Relaxed point defects in Al7Ga5Cu12S24 (P1)

Each is one defect in a periodic cell, named by the atoms that it adds and removes. Nearby atoms may have rearranged, and its site needn't be the most stable one. Unless it was free, the lattice is the bulk crystal's, which may come from another functional.

One S vacancy (Al14Cu24Ga10S47, charge +2), loosely relaxed in r2SCAN:
95
Lattice="-9.8521 0.0024 -0.0004 1.4703 1.2141 11.4651 1.4673 15.7063 -0.0003" pbc="T T T"
Al -7.718 11.909 0.177
S -9.1 5.18 0.25
S -3.446 13.018 0.286
Cu -1.799 0.234 0.614
S 0.047 1.487 0.63
S -4.205 9.39 0.67
Cu -6.331 8.479 0.855
Ga -7.032 4.847 1.141
Ga -1.369 12.636 1.139
S -2.803 5.949 1.165
S -6.955 13.76 1.226
S -7.711 10.158 1.618
Cu -6.084 1.165 1.767
Cu 0.041 9.238 1.815
Cu -0.672 5.598 1.972
Cu -4.858 13.345 2.067
S -6.305 6.679 2.267
S -0.632 14.504 2.27
S -6.999 3.026 2.566
S -1.388 10.857 2.579
Al -9.057 2.076 2.687
Al -3.468 10.008 2.72
Cu -4.163 6.279 3.009
Cu 1.525 14.102 3.036
S 0.025 7.417 3.187
S -4.145 15.25 3.208
S -0.641 3.731 3.325
S -4.868 11.583 3.522
Al -6.965 10.745 3.662
Al -7.735 7.086 3.988
Al -2.046 14.934 3.969
S -3.451 8.18 4.08
S -7.633 16.027 4.098
Al -2.425 3.072 4.407
S -4.137 4.488 4.463
S 1.495 12.33 4.477
Cu -6.334 3.648 4.689
Cu -0.671 11.491 4.669
Ga -1.371 7.863 4.944
S -6.976 8.928 5.033
Ga -5.552 15.666 4.981
S -2.744 1.027 5.127
S -7.785 5.29 5.396
S -2.059 13.172 5.398
Cu -0.129 4.344 5.514
Cu -4.149 12.24 5.63
Cu -0.615 0.627 5.92
Cu -4.855 8.552 5.862
S -6.303 1.842 6.071
S -0.649 9.699 6.091
S -1.408 6.053 6.393
S -5.568 13.876 6.393
Al -3.508 5.231 6.526
Al -7.637 12.989 6.517
Cu 1.502 9.301 6.847
Cu -4.191 1.421 6.893
S 0.028 2.576 6.982
S -4.149 10.426 7.02
S -4.89 6.798 7.326
S 0.835 14.578 7.354
Ga -7.009 5.913 7.46
Ga -1.294 13.75 7.47
Al -7.72 2.239 7.787
Al -2.063 10.118 7.791
S -3.451 3.38 7.852
S -7.63 11.201 7.91
S 1.463 7.533 8.291
S -2.726 15.342 8.295
Cu -0.68 6.633 8.533
Cu -4.88 14.502 8.488
Ga -1.392 3.008 8.728
S -6.987 4.086 8.843
Ga -5.553 10.871 8.778
S -1.303 11.93 8.886
S -6.276 16.18 9.207
S -2.041 8.331 9.318
Cu -4.151 7.381 9.477
Cu 1.475 15.284 9.484
Cu -4.893 3.636 9.601
Cu 0.826 11.587 9.687
S -0.592 4.801 9.905
S -4.851 12.726 9.909
S -1.425 1.236 10.176
S -5.56 9.068 10.213
Al -7.63 8.192 10.32
Al -1.989 15.977 10.323
Cu 1.576 4.472 10.682
Cu -2.705 12.345 10.66
S -4.234 5.511 10.805
Al -2.115 6.118 10.823
S 1.512 13.467 10.849
S -4.832 1.913 11.069
S 0.883 9.829 11.138
Ga -5.486 16.76 11.256
Ga -1.236 9.1 11.384

One S vacancy (Al14Cu24Ga10S47, charge -2), loosely relaxed in r2SCAN:
95
Lattice="-9.8521 0.0024 -0.0004 1.4703 1.2141 11.4651 1.4673 15.7063 -0.0003" pbc="T T T"
Al -7.726 11.937 0.142
S -3.429 13.032 0.137
Al -3.518 4.048 0.187
S -9.106 5.221 0.332
S -4.19 9.318 0.625
S 0.021 1.459 0.665
Cu -2.138 0.612 0.827
Cu -6.346 8.467 0.849
Ga -1.375 12.726 1.081
Ga -7.031 4.758 1.184
S -6.968 13.78 1.169
S -2.783 5.901 1.265
S -3.531 2.295 1.618
S -7.734 10.168 1.587
Cu -5.66 1.352 1.803
Cu 0.018 9.212 1.806
Cu -4.856 13.296 1.936
Cu -0.681 5.495 2.116
S -6.32 6.673 2.269
S -0.599 14.527 2.254
S -1.407 10.886 2.506
S -7.047 3.006 2.618
Al -9.091 2.067 2.728
Al -3.46 9.973 2.664
Cu 1.583 14.171 3.048
S -4.125 15.154 3.037
Cu -4.206 6.224 3.077
S 0.048 7.411 3.226
S -4.87 11.552 3.44
S -0.687 3.674 3.502
Al -6.973 10.743 3.635
Al -2.794 2.848 3.688
Al -2.094 14.954 3.916
Al -7.7 7.056 4.02
S -3.446 8.181 4.07
S -7.53 16.05 4.143
S 1.483 12.322 4.436
S -4.213 4.435 4.521
Cu -0.692 11.496 4.616
Ga -1.376 7.824 4.972
S -6.962 8.939 5.033
S -2.901 1.079 5.084
Ga -5.213 15.876 5.107
S -7.676 5.295 5.447
S -2.09 13.166 5.358
Cu -6.099 3.504 5.646
Cu 0.048 4.363 5.625
Cu -4.186 12.211 5.573
Cu -0.671 0.752 5.83
Cu -4.844 8.513 5.876
S -0.671 9.711 6.064
S -1.368 6.021 6.384
S -5.616 13.776 6.375
Cu -5.182 1.436 6.51
Al -3.437 5.097 6.55
Al -7.663 12.997 6.492
Cu 1.479 9.295 6.84
S 0.237 2.576 7.01
S -4.16 10.417 7.008
S -4.807 6.745 7.32
S 0.794 14.62 7.264
Ga -1.355 13.849 7.405
Ga -6.937 5.901 7.538
Al -7.266 2.454 7.57
Al -2.065 10.128 7.804
S -3.351 3.311 7.892
S -7.679 11.201 7.912
S -2.782 15.486 8.169
S 1.487 7.54 8.302
Cu -4.905 14.517 8.436
Cu -0.66 6.661 8.488
Ga -1.237 3.013 8.708
Ga -5.583 10.877 8.752
S -1.322 11.99 8.826
S -6.962 4.212 9.048
S -6.19 16.307 9.098
S -2.052 8.348 9.225
Cu 1.576 15.324 9.341
Cu -4.155 7.415 9.45
Cu -4.786 3.729 9.641
Cu 0.78 11.584 9.703
S -0.636 4.89 9.932
S -4.856 12.729 9.882
S -1.358 1.216 10.173
S -5.579 9.073 10.2
Al -1.99 16.08 10.22
Al -7.641 8.178 10.346
Cu -2.709 12.3 10.637
Cu 1.469 4.509 10.793
S 1.518 13.501 10.791
S -4.137 5.623 10.871
S -4.814 1.951 11.104
S 0.818 9.787 11.135
Ga -5.481 16.816 11.19
Ga -1.296 8.918 11.302

One S vacancy (Al14Cu24Ga10S47, charge +1, atomic moments summing to 0.5 μB), relaxed in r2SCAN:
95
Lattice="-9.8521 0.0024 -0.0004 1.4703 1.2141 11.4651 1.4673 15.7063 -0.0003" pbc="T T T"
S -9.101 5.183 0.25
Al -7.722 11.909 0.173
S -3.445 13.022 0.28
Cu -1.803 0.228 0.611
S 0.044 1.481 0.623
S -4.203 9.394 0.669
Cu -6.335 8.484 0.845
Ga -1.369 12.639 1.135
Ga -7.036 4.844 1.155
S -2.805 5.958 1.16
S -6.957 13.751 1.225
S -7.713 10.162 1.616
Cu -6.084 1.161 1.786
Cu 0.04 9.234 1.813
Cu -0.677 5.587 1.98
Cu -4.859 13.342 2.062
S -6.324 6.694 2.258
S -0.639 14.496 2.267
S -7.018 3.018 2.561
S -1.388 10.858 2.573
Al -9.096 2.108 2.69
Al -3.467 10.006 2.721
Cu -4.175 6.29 3.003
Cu 1.521 14.107 3.031
S 0.022 7.424 3.189
S -4.155 15.235 3.211
S -0.666 3.723 3.3
S -4.869 11.581 3.519
Al -6.964 10.739 3.664
Al -7.74 7.077 3.994
Al -2.05 14.942 3.979
S -3.45 8.189 4.077
S -7.635 16.03 4.086
S -4.208 4.488 4.395
S 1.5 12.331 4.472
Al -2.356 3.181 4.696
Cu -6.361 3.656 4.682
Cu -0.666 11.499 4.662
Ga -1.371 7.872 4.953
S -6.968 8.924 5.035
Ga -5.561 15.685 4.977
S -2.756 1.01 5.101
S -7.799 5.299 5.405
S -2.069 13.16 5.393
Cu -0.161 4.349 5.526
Cu -4.158 12.231 5.633
Cu -0.635 0.631 5.902
Cu -4.852 8.515 5.875
S -6.303 1.847 6.073
S -0.637 9.716 6.088
Al -3.449 5.127 6.438
S -1.397 6.114 6.418
S -5.57 13.88 6.387
Al -7.637 12.993 6.514
Cu 1.509 9.297 6.849
Cu -4.168 1.429 6.871
S 0.049 2.562 6.985
S -4.148 10.412 7.014
S -4.828 6.736 7.305
S 0.833 14.577 7.345
Ga -6.959 5.903 7.44
Ga -1.298 13.753 7.458
Al -7.715 2.237 7.795
Al -2.056 10.118 7.786
S -3.491 3.37 7.91
S -7.623 11.203 7.907
S 1.495 7.525 8.286
S -2.725 15.343 8.289
Cu -4.874 14.5 8.483
Cu -0.665 6.661 8.551
Ga -1.4 3.004 8.695
S -6.983 4.087 8.85
Ga -5.546 10.865 8.773
S -1.306 11.933 8.883
S -6.265 16.171 9.214
S -2.038 8.348 9.319
Cu -4.143 7.37 9.451
Cu 1.478 15.288 9.474
Cu -4.904 3.641 9.652
Cu 0.825 11.584 9.68
S -0.598 4.802 9.891
S -4.852 12.722 9.907
S -1.426 1.236 10.169
S -5.55 9.063 10.204
Al -7.622 8.185 10.317
Al -1.989 15.984 10.315
Cu 1.568 4.473 10.68
Cu -2.704 12.347 10.659
S -4.234 5.527 10.817
Al -2.111 6.112 10.826
S 1.509 13.466 10.841
S -4.833 1.903 11.09
S 0.888 9.827 11.13
Ga -5.488 16.761 11.264
Ga -1.234 9.097 11.384

One S vacancy (Al14Cu24Ga10S47, charge -1, atomic moments summing to 0.7 μB), loosely relaxed in r2SCAN:
95
Lattice="-9.8521 0.0024 -0.0004 1.4703 1.2141 11.4651 1.4673 15.7063 -0.0003" pbc="T T T"
Al -3.521 4.044 0.17
Al -7.718 11.938 0.158
S -3.428 13.045 0.203
S -9.103 5.184 0.296
S -4.181 9.327 0.631
S 0.027 1.467 0.656
Cu -2.132 0.619 0.821
Cu -6.335 8.473 0.848
Ga -1.353 12.71 1.107
Ga -7.027 4.768 1.182
S -2.78 5.892 1.247
S -6.964 13.79 1.186
S -3.532 2.292 1.607
S -7.723 10.167 1.595
Cu -5.66 1.369 1.806
Cu 0.033 9.201 1.806
Cu -4.856 13.337 1.997
Cu -0.672 5.491 2.08
S -6.315 6.671 2.264
S -0.592 14.542 2.26
S -1.393 10.873 2.522
Al -9.097 2.091 2.719
S -7.041 3.016 2.657
Al -3.455 9.973 2.675
Cu -4.199 6.208 3.07
Cu 1.582 14.18 3.07
S -4.131 15.216 3.119
S 0.055 7.393 3.219
S -0.693 3.683 3.496
S -4.858 11.56 3.466
Al -6.958 10.734 3.643
Al -2.799 2.858 3.671
Al -2.064 14.944 3.936
Al -7.695 7.04 4.017
S -3.44 8.169 4.07
S -7.516 16.074 4.153
S 1.51 12.329 4.45
S -4.249 4.408 4.516
Cu -0.666 11.491 4.625
Ga -1.369 7.83 4.963
S -6.957 8.924 5.036
S -2.89 1.085 5.081
Ga -5.261 15.942 5.093
Cu -6.259 3.311 5.396
S -7.674 5.256 5.449
S -2.069 13.161 5.369
Cu 0.031 4.371 5.615
Cu -4.186 12.259 5.602
Cu -0.682 0.728 5.833
Cu -4.828 8.532 5.877
S -0.66 9.71 6.07
S -1.388 6.017 6.374
S -5.579 13.891 6.37
Cu -5.052 1.506 6.546
Al -3.456 5.105 6.527
Al -7.629 13.038 6.488
Cu 1.495 9.313 6.845
S 0.178 2.572 6.996
S -4.152 10.444 7.009
S -4.811 6.75 7.315
S 0.803 14.625 7.278
Ga -1.338 13.831 7.421
Ga -6.941 5.92 7.522
Al -7.372 2.394 7.568
S -3.436 3.276 7.847
Al -2.059 10.13 7.807
S -7.652 11.235 7.898
S -2.772 15.47 8.194
S 1.481 7.537 8.294
Cu -0.673 6.664 8.475
Cu -4.892 14.508 8.476
Ga -1.303 2.982 8.703
Ga -5.571 10.877 8.762
S -1.313 11.99 8.842
S -6.958 4.167 8.966
S -6.201 16.296 9.11
S -2.056 8.349 9.227
Cu 1.562 15.309 9.366
Cu -4.155 7.413 9.45
Cu -4.797 3.729 9.651
Cu 0.797 11.58 9.699
S -0.667 4.869 9.891
S -4.844 12.728 9.9
S -1.373 1.208 10.175
S -5.574 9.071 10.201
Al -7.637 8.173 10.341
Al -1.998 16.066 10.255
Cu 1.463 4.486 10.723
Cu -2.69 12.324 10.659
S 1.524 13.497 10.805
S -4.146 5.61 10.863
S -4.815 1.956 11.117
S 0.828 9.783 11.132
Ga -5.477 16.816 11.203
Ga -1.292 8.925 11.301

One Ga vacancy (Al14Cu24Ga9S48, charge -3), loosely relaxed in r2SCAN:
95
Lattice="-9.8521 0.0024 -0.0004 1.4703 1.2141 11.4651 1.4673 15.7063 -0.0003" pbc="T T T"
Al -3.489 4.167 0.244
Al -7.729 11.884 0.163
S -9.094 5.191 0.257
S -3.452 13.03 0.256
S 0.021 1.479 0.633
S -4.151 9.273 0.625
Cu -2.131 0.614 0.847
Cu -6.265 8.51 0.85
Ga -7.021 4.861 1.095
Ga -1.377 12.618 1.127
S -2.765 5.937 1.219
S -6.968 13.748 1.224
S -3.531 2.283 1.591
S -7.753 10.164 1.616
Cu -0.009 9.17 1.705
Cu -5.638 1.374 1.797
Cu -0.713 5.492 2.021
Cu -4.856 13.342 2.063
S -6.317 6.687 2.271
S -0.662 14.514 2.253
S -7.053 3.027 2.545
Al -3.516 9.939 2.567
S -1.408 10.853 2.557
Al -9.112 2.141 2.679
Cu -4.129 6.253 2.975
Cu 1.493 14.116 3.026
S 0.025 7.404 3.185
S -4.153 15.266 3.193
S -0.656 3.704 3.493
S -4.853 11.572 3.514
Al -2.775 2.92 3.612
Al -6.946 10.738 3.628
Al -7.741 7.098 3.967
Al -2.051 14.94 3.988
S -3.458 8.195 4.081
S -7.64 16.046 4.078
S -4.166 4.479 4.475
S 1.507 12.332 4.466
Cu -6.337 3.655 4.647
Cu -0.685 11.483 4.633
Ga -1.379 7.857 4.936
S -2.775 1.1 5.014
S -6.968 8.943 5.028
Ga -5.56 15.701 4.95
S -7.726 5.326 5.406
S -2.065 13.174 5.401
Cu 0.021 4.396 5.61
Cu -4.171 12.244 5.625
Cu -0.664 0.684 5.881
Cu -4.834 8.562 5.882
S -6.316 1.86 6.079
S -0.665 9.717 6.068
S -1.379 6.04 6.37
S -5.578 13.909 6.379
Al -3.446 5.177 6.501
Al -7.639 12.986 6.514
Cu -4.152 1.455 6.847
Cu 1.481 9.296 6.848
S 0.036 2.588 7.024
S -4.143 10.46 7.026
S -4.832 6.762 7.311
S 0.819 14.597 7.3
Ga -6.958 5.962 7.474
Ga -1.3 13.696 7.497
Al -7.719 2.279 7.811
S -3.439 3.371 7.902
Al -2.056 9.992 7.873
S -7.618 11.217 7.906
S 1.491 7.529 8.3
S -2.694 15.374 8.278
Cu -0.701 6.729 8.494
Cu -4.857 14.517 8.486
Ga -1.362 3.054 8.804
Ga -5.537 10.822 8.803
S -6.957 4.105 8.87
S -1.305 11.925 8.888
S -6.254 16.201 9.222
S -2.03 8.363 9.277
Cu -4.072 7.438 9.418
Cu 1.493 15.264 9.429
Cu -4.838 3.731 9.71
Cu 0.837 11.48 9.732
S -0.662 4.893 9.91
S -4.849 12.734 9.902
S -1.383 1.214 10.2
S -5.549 9.037 10.211
Al -1.979 16.019 10.327
Al -7.691 8.297 10.379
Cu 1.488 4.502 10.666
S -4.127 5.61 10.837
Cu -2.712 12.271 10.75
S 1.507 13.464 10.826
S -4.83 1.924 11.126
S 0.751 9.742 11.129
Ga -5.484 16.783 11.293

One Ga vacancy (Al14Cu24Ga9S48, charge -2, atomic moments summing to 0.8 μB), relaxed in r2SCAN:
95
Lattice="-9.8521 0.0024 -0.0004 1.4703 1.2141 11.4651 1.4673 15.7063 -0.0003" pbc="T T T"
Al -3.488 4.161 0.245
Al -7.727 11.899 0.158
S -9.108 5.181 0.271
S -3.449 13.023 0.255
S 0.019 1.475 0.637
S -4.17 9.279 0.62
Cu -2.135 0.618 0.848
Cu -6.277 8.52 0.841
Ga -7.026 4.842 1.102
Ga -1.373 12.631 1.128
S -2.767 5.958 1.194
S -6.965 13.749 1.227
S -3.529 2.292 1.599
S -7.728 10.155 1.608
Cu 0.016 9.189 1.714
Cu -5.634 1.374 1.798
Cu -0.736 5.491 2.029
Cu -4.852 13.345 2.061
S -6.308 6.681 2.263
S -0.659 14.517 2.252
S -7.05 3.024 2.551
Al -3.501 9.94 2.579
S -1.399 10.852 2.555
Al -9.114 2.141 2.68
Cu -4.112 6.255 2.968
Cu 1.494 14.117 3.026
S 0.035 7.403 3.191
S -4.156 15.266 3.192
S -0.66 3.705 3.501
S -4.844 11.568 3.506
Al -2.775 2.912 3.624
Al -6.937 10.739 3.64
Al -7.729 7.093 3.973
Al -2.054 14.942 3.985
S -3.453 8.195 4.084
S -7.641 16.046 4.076
S -4.166 4.486 4.473
S 1.508 12.325 4.461
Cu -0.684 11.487 4.638
Cu -6.334 3.652 4.65
Ga -1.373 7.857 4.941
Ga -5.563 15.699 4.949
S -2.775 1.094 5.021
S -6.963 8.94 5.032
S -7.726 5.323 5.408
S -2.066 13.173 5.399
Cu 0.019 4.397 5.617
Cu -4.173 12.243 5.621
Cu -0.66 0.688 5.881
Cu -4.83 8.552 5.882
S -6.319 1.858 6.078
S -0.661 9.718 6.071
S -1.386 6.044 6.372
S -5.579 13.903 6.379
Al -3.451 5.169 6.505
Al -7.642 12.992 6.508
Cu -4.157 1.458 6.845
Cu 1.485 9.295 6.845
S 0.034 2.591 7.029
S -4.152 10.455 7.024
S -4.837 6.762 7.317
S 0.821 14.6 7.3
Ga -6.964 5.952 7.475
Ga -1.302 13.724 7.483
Al -7.72 2.273 7.812
S -3.44 3.369 7.907
Al -2.064 10.002 7.861
S -7.63 11.215 7.906
S 1.474 7.527 8.297
S -2.7 15.379 8.278
Cu -0.72 6.727 8.498
Cu -4.856 14.517 8.484
Ga -1.363 3.047 8.807
Ga -5.549 10.825 8.793
S -6.958 4.105 8.871
S -1.318 11.939 8.873
S -6.254 16.195 9.223
S -2.021 8.382 9.294
Cu -4.053 7.455 9.425
Cu 1.495 15.262 9.43
Cu -4.839 3.73 9.71
Cu 0.803 11.479 9.71
S -0.658 4.893 9.912
S -4.85 12.726 9.896
S -1.383 1.209 10.203
S -5.56 9.029 10.208
Al -1.981 16.021 10.327
Al -7.701 8.251 10.371
Cu 1.49 4.492 10.665
Cu -2.714 12.255 10.73
S -4.13 5.612 10.841
S 1.506 13.456 10.825
S -4.829 1.926 11.129
S 0.804 9.774 11.135
Ga -5.482 16.785 11.292

One Al vacancy (Al13Cu24Ga10S48, charge -3), relaxed in r2SCAN:
95
Lattice="-9.8521 0.0024 -0.0004 1.4703 1.2141 11.4651 1.4673 15.7063 -0.0003" pbc="T T T"
Al -3.531 4.118 0.154
S -9.109 5.205 0.235
Al -7.716 11.884 0.157
S -3.441 13.026 0.255
S 0.013 1.456 0.637
S -4.204 9.326 0.657
Cu -2.143 0.628 0.841
Cu -6.346 8.437 0.771
Ga -7.144 4.83 1.079
Ga -1.356 12.65 1.122
S -2.764 5.924 1.231
S -6.965 13.743 1.227
S -3.522 2.32 1.592
S -7.74 10.154 1.606
Cu -0.035 9.191 1.732
Cu -5.62 1.361 1.781
Cu -0.609 5.482 2
Cu -4.851 13.347 2.055
S -6.322 6.664 2.249
S -0.657 14.532 2.256
S -7.032 2.992 2.548
S -1.391 10.886 2.575
Al -9.104 2.155 2.664
Al -3.456 9.965 2.663
Cu -4.175 6.283 3.005
Cu 1.499 14.121 3.029
S 0.035 7.407 3.191
S -4.154 15.262 3.191
S -0.665 3.708 3.5
S -4.857 11.563 3.492
Al -2.763 2.908 3.633
Al -6.964 10.722 3.63
Al -7.717 7.075 3.965
Al -2.058 14.941 3.985
S -3.431 8.195 4.086
S -7.644 16.053 4.073
S -4.16 4.481 4.453
S 1.517 12.336 4.47
Cu -6.325 3.631 4.636
Cu -0.665 11.494 4.664
S -2.776 1.091 5.021
Ga -1.336 7.848 4.951
S -6.961 8.938 5.015
Ga -5.572 15.699 4.951
S -7.704 5.3 5.379
S -2.067 13.175 5.402
Cu 0.034 4.414 5.615
Cu -4.169 12.232 5.62
Cu -0.654 0.69 5.882
Cu -4.836 8.539 5.889
S -6.319 1.85 6.076
S -0.645 9.718 6.086
S -1.401 6.041 6.373
S -5.576 13.898 6.374
Al -3.479 5.188 6.5
Al -7.63 12.956 6.54
Cu -4.163 1.459 6.844
Cu 1.512 9.224 6.868
S 0.036 2.593 7.022
S -4.134 10.45 7.024
S -4.854 6.752 7.314
S 0.831 14.598 7.298
Ga -7.063 6.026 7.492
Ga -1.292 13.744 7.478
Al -7.714 2.294 7.818
Al -2.054 10.071 7.83
S -3.451 3.373 7.893
S -7.616 11.206 7.92
S 1.503 7.549 8.341
S -2.701 15.379 8.278
Cu -0.575 6.695 8.449
Cu -4.865 14.519 8.479
Ga -1.373 3.067 8.784
S -6.967 4.108 8.861
Ga -5.531 10.731 8.871
S -1.301 11.948 8.879
S -2.047 8.324 9.241
S -6.257 16.2 9.218
Cu 1.491 15.273 9.43
Cu -4.195 7.5 9.464
Cu -4.853 3.742 9.7
Cu 0.786 11.488 9.756
S -0.634 4.888 9.908
S -4.856 12.738 9.891
S -1.39 1.224 10.193
S -5.657 9.039 10.22
Al -1.981 16.029 10.323
Cu 1.543 4.512 10.726
Cu -2.718 12.305 10.678
S -4.143 5.625 10.837
S 1.512 13.467 10.825
S -4.833 1.924 11.118
S 0.882 9.73 11.123
Ga -1.169 9.017 11.278
Ga -5.49 16.78 11.291

One Al vacancy (Al13Cu24Ga10S48, charge -2, atomic moments summing to 0.9 μB), relaxed in r2SCAN:
95
Lattice="-9.8521 0.0024 -0.0004 1.4703 1.2141 11.4651 1.4673 15.7063 -0.0003" pbc="T T T"
Al -3.534 4.102 0.16
S -9.108 5.228 0.232
Al -7.714 11.897 0.158
S -3.442 13.023 0.255
S 0.013 1.463 0.636
S -4.187 9.315 0.644
Cu -6.349 8.456 0.746
Cu -2.14 0.627 0.84
Ga -7.152 4.83 1.103
Ga -1.357 12.663 1.12
S -2.762 5.915 1.233
S -6.961 13.747 1.228
S -3.523 2.314 1.595
S -7.724 10.153 1.604
Cu -0.029 9.211 1.745
Cu -5.625 1.363 1.783
Cu -0.609 5.477 2.001
Cu -4.849 13.349 2.055
S -6.32 6.676 2.249
S -0.655 14.533 2.256
S -7.037 2.996 2.555
S -1.389 10.882 2.567
Al -9.107 2.147 2.669
Al -3.455 9.965 2.665
Cu -4.176 6.282 3.003
Cu 1.501 14.12 3.028
S 0.041 7.409 3.187
S -4.155 15.262 3.189
S -0.667 3.709 3.501
S -4.851 11.561 3.491
Al -2.765 2.9 3.637
Al -6.957 10.727 3.639
Al -7.712 7.077 3.973
Al -2.061 14.938 3.983
S -3.434 8.192 4.085
S -7.642 16.048 4.076
S -4.164 4.481 4.45
S 1.518 12.333 4.468
Cu -6.329 3.631 4.643
Cu -0.666 11.499 4.659
Ga -1.343 7.846 4.947
S -2.778 1.086 5.023
S -6.963 8.94 5.027
Ga -5.569 15.7 4.951
S -7.71 5.302 5.386
S -2.065 13.17 5.403
Cu 0.03 4.41 5.617
Cu -4.169 12.234 5.62
Cu -0.655 0.69 5.879
Cu -4.836 8.533 5.882
S -6.32 1.851 6.08
S -0.649 9.718 6.076
S -1.41 6.039 6.37
S -5.576 13.895 6.373
Al -3.488 5.174 6.499
Al -7.631 12.964 6.534
Cu -4.164 1.456 6.844
Cu 1.5 9.219 6.87
S 0.037 2.59 7.02
S -4.146 10.443 7.02
S -4.865 6.751 7.315
S 0.832 14.599 7.297
Ga -7.077 6.02 7.498
Ga -1.29 13.748 7.475
Al -7.715 2.288 7.82
Al -2.059 10.09 7.813
S -3.455 3.369 7.897
S -7.624 11.203 7.92
S -2.703 15.375 8.275
Cu -0.589 6.696 8.448
S 1.487 7.561 8.356
Cu -4.864 14.517 8.477
Ga -1.373 3.049 8.779
S -6.974 4.115 8.866
Ga -5.539 10.757 8.854
S -1.303 11.945 8.876
S -2.037 8.337 9.241
S -6.256 16.195 9.219
Cu 1.491 15.271 9.427
Cu -4.156 7.489 9.459
Cu -4.859 3.737 9.697
Cu 0.793 11.488 9.753
S -0.641 4.881 9.905
S -4.854 12.733 9.893
S -1.389 1.218 10.195
S -5.616 9.023 10.201
Al -1.984 16.027 10.32
Cu 1.546 4.533 10.733
Cu -2.715 12.304 10.675
S -4.153 5.62 10.844
S 1.513 13.466 10.826
S -4.833 1.923 11.12
S 0.899 9.754 11.134
Ga -1.153 8.992 11.29
Ga -5.49 16.784 11.289

One interstitial S atom (Al14Cu24Ga10S49, charge -2), loosely relaxed in r2SCAN:
97
Lattice="-9.8521 0.0024 -0.0004 1.4703 1.2141 11.4651 1.4673 15.7063 -0.0003" pbc="T T T"
Al -3.532 4.049 0.123
S -9.06 5.072 0.144
Al -7.794 11.928 0.234
S -3.488 13.082 0.311
S -0.022 1.475 0.628
S -4.239 9.341 0.733
Cu -6.389 8.465 0.838
Cu -2.167 0.592 0.853
Ga -6.999 4.75 1.047
S -2.738 5.857 1.171
Ga -1.445 12.594 1.243
S -7.01 13.792 1.253
S -3.535 2.309 1.595
S -7.813 10.172 1.619
Cu -5.646 1.387 1.758
Cu -0.084 9.186 1.838
Cu -0.654 5.328 1.902
S -6.169 6.529 2.105
Cu -4.884 13.46 2.072
S -0.704 14.521 2.293
S -7.064 2.998 2.543
S -1.558 10.8 2.631
Al -9.128 2.117 2.669
S 0.218 7.146 2.872
Cu -3.977 6.309 3.049
Al -3.774 9.839 2.95
Cu 1.45 14.114 3.062
S -4.17 15.338 3.203
S -0.66 3.688 3.484
S -4.972 11.744 3.506
Al -2.767 2.904 3.638
Al -7.512 7.224 3.834
Al -7.061 10.6 3.759
S -5.722 8.823 4.045
Al -2.095 14.964 4.016
S -2.931 8.081 4.149
S -7.66 16.047 4.083
S -4.116 4.505 4.465
S 1.434 12.334 4.492
Cu -6.299 3.666 4.624
Cu -0.768 11.537 4.686
Ga -0.749 7.991 4.847
S -2.787 1.11 5.035
S -8.407 8.925 5.021
Ga -5.581 15.71 4.956
S -7.624 5.39 5.31
S -2.16 13.223 5.449
Cu 0.122 4.448 5.574
Cu -4.273 12.282 5.623
Cu -0.675 0.701 5.882
Cu -4.439 8.539 5.898
S -6.324 1.875 6.055
S -1.23 6.116 6.348
S -0.937 9.945 6.32
S -5.66 13.948 6.416
Al -3.316 5.268 6.451
Al -7.729 13.042 6.507
Cu -4.183 1.486 6.846
S 0.051 2.613 6.975
S -4.296 10.516 7.086
Cu 1.194 9.463 7.185
S -4.777 6.792 7.3
S 0.748 14.644 7.333
Ga -6.935 5.994 7.38
Ga -1.374 13.782 7.51
Al -7.723 2.28 7.782
S -3.406 3.418 7.826
Al -2.262 10.229 8.002
S -7.743 11.334 7.998
S 1.46 7.524 8.323
S -2.762 15.431 8.305
Cu -0.714 6.717 8.487
Cu -4.899 14.536 8.511
Ga -1.365 3.029 8.734
S -6.948 4.127 8.788
Ga -5.687 10.902 8.833
S -1.423 12.064 9.026
S -6.306 16.22 9.219
S -2.127 8.37 9.303
Cu -4.212 7.424 9.453
Cu 1.447 15.271 9.462
Cu -4.852 3.66 9.599
Cu 0.698 11.609 9.78
S -0.651 4.874 9.868
S -4.93 12.764 9.955
S -1.416 1.244 10.194
S -5.637 9.072 10.214
Al -2.007 16.044 10.346
Al -7.69 8.167 10.352
Cu 1.492 4.396 10.575
S -4.136 5.536 10.747
Cu -2.817 12.36 10.82
S 1.438 13.504 10.91
S -4.877 1.943 11.108
S 0.776 9.781 11.132
Ga -5.53 16.784 11.287
Ga -1.352 8.977 11.358
